Relaxed surfaces of Sr4Sb6O19 (I23)

Miller indices refer to the conventional cell with roughly a = 9.4 Å. A slab's termination, or an adsorbate's site, needn't be the most stable one. Unless it was free, the lattice is the bulk crystal's, which may come from another functional.

A (321) slab (95 O, 30 Sb and 20 Sr atoms), relaxed in r2SCAN+rVV10 with the first 69 atoms held:
145
Lattice="8.0864 0 0 -2.6955 20.1711 0 0 0 29.8393" pbc="T T F"
O -0.729 8.184 11.998
O 0.317 5.606 12.159
O -0.729 12.125 12.237
O 3.272 19.353 12.157
O 3.012 6.07 12.419
O 4.633 12.675 12.358
Sr 1.9 12.211 12.519
O -1.937 19.361 12.553
O 5.707 5.613 12.691
Sb 0.876 1.171 12.849
Sb 1.819 4.539 12.818
Sr -0.795 16.864 12.968
O 4.662 17.151 13.034
O 3.453 3.399 13.06
Sb 6.267 13.453 13.224
O 0.577 3.06 13.264
Sb -0.876 6.718 13.286
O 2.695 10.086 13.255
Sr 5.081 10.086 13.255
O 1.937 16.772 13.45
O -0.164 14.395 13.677
Sb 3.572 15.632 13.691
Sb 4.515 19 13.66
O 7.328 0.81 13.957
O 0.758 7.496 14.152
Sr 4.596 1.181 14.278
O 5.968 7.843 14.343
O 2.531 14.06 14.302
O 5.227 14.769 14.28
O 1.966 0.98 14.493
O 1.966 4.921 14.732
O 5.968 12.149 14.653
O 0.317 18.573 14.655
O 7.328 5.471 14.853
O 3.012 19.037 14.914
Sr 4.596 5.007 15.014
O 0.758 12.157 15.049
O -2.379 18.58 15.187
Sb 0.876 14.138 15.345
Sb 1.819 17.506 15.314
Sr 1.9 9.66 15.463
O -0.729 9.948 15.53
O 3.453 16.367 15.555
Sb 0.876 6.249 15.72
Sr -0.31 2.882 15.75
O 5.391 2.882 15.75
O 0.577 16.027 15.759
Sb -0.876 19.685 15.781
O 4.633 9.568 15.945
O 2.531 7.191 16.173
Sb 6.267 8.428 16.187
Sb -0.876 11.796 16.156
O -0.758 13.777 16.452
O 3.453 0.293 16.647
O 0.577 0.639 16.839
O 5.227 6.856 16.798
O -0.164 7.565 16.775
Sr 4.596 14.148 16.773
O 1.966 13.948 16.989
O 0.577 4.945 17.148
O 3.012 11.369 17.15
O 1.966 17.888 17.228
O -0.758 18.438 17.349
O 5.707 11.833 17.41
O 3.453 4.953 17.544
Sr 4.596 17.974 17.51
O 0.317 11.377 17.682
Sb 3.572 6.934 17.84
Sb 4.515 10.302 17.809
O 4.117 0.608 6.646
Sb 4.566 1.025 8.34
O 6.247 1.676 9.032
O 3.234 2.041 9.278
O 5.745 12.85 9.627
Sr -0.926 15.183 9.571
O 4.571 15.429 9.576
O 1.948 19.787 9.688
O 0.266 12.997 9.755
O 4.703 19.138 9.824
O 6.186 6.19 10.091
Sb 6.515 8.588 10.187
O 0.12 10.043 10.218
Sr -0.913 19.283 10.195
O 2.902 12.78 10.276
Sb -0.958 11.679 10.372
O 4.529 4.236 10.505
Sb 6.371 0.341 10.622
O 0.014 17.165 10.641
Sr 2.865 17.207 10.625
Sr 7.151 3.834 10.704
Sb 4.389 13.894 10.711
O 5.712 10.317 10.779
O 1.85 3.759 10.992
Sb 3.509 2.671 11.14
O 4.418 7.982 11.089
O -0.166 1.437 11.183
Sb 4.613 6.071 11.18
O 5.238 1.801 11.568
O 6.121 14.699 11.703
O 2.533 1.072 11.797
Sr 1.878 8.459 11.84
O 3.226 15.064 11.88
Sr 4.614 2.499 17.955
O 6.156 9.168 18.027
O 3.154 8.867 18.068
O 2.061 2.798 18.219
Sr -0.227 15.772 18.171
O 5.48 15.833 18.208
Sb 0.855 19.216 18.2
O 7.357 2.317 18.333
Sb 1.851 12.458 18.311
Sb 1.752 4.668 18.603
Sb 0.927 1.191 18.737
O 2.536 20.124 18.718
O 1.882 6.554 18.949
O 2.604 0.406 19.227
O 3.466 13.211 19.194
Sr 6.926 6.996 19.306
O 0.535 13.485 19.403
O 5.252 19.817 19.366
O 4.499 6.989 19.502
O 4.632 10.597 19.707
O 0.619 17.944 19.667
O 1.926 11.211 19.845
O 2.165 15.714 19.774
O 5.689 4.105 19.86
Sr -0.889 10.955 19.931
O 0.349 4.641 19.953
Sb 7.193 3.071 20.141
O 3.776 17.876 20.069
Sb 3.574 19.893 20.33
O 0.004 8.766 20.412
Sr 5.012 15.037 20.405
O 0.699 2.027 20.527
Sr 2.442 8.788 20.513
Sb 2.036 17.383 20.843
O 6.146 1.528 20.936
Sb 3.577 11.94 20.854
O -0.621 15.286 20.907
Sb 1.106 14.555 20.983
O 5.244 12.775 21.233
O 2.286 19.199 21.628
O 2.342 13.375 21.8
O 3.261 10.54 22.087
O 1.693 16.183 22.26
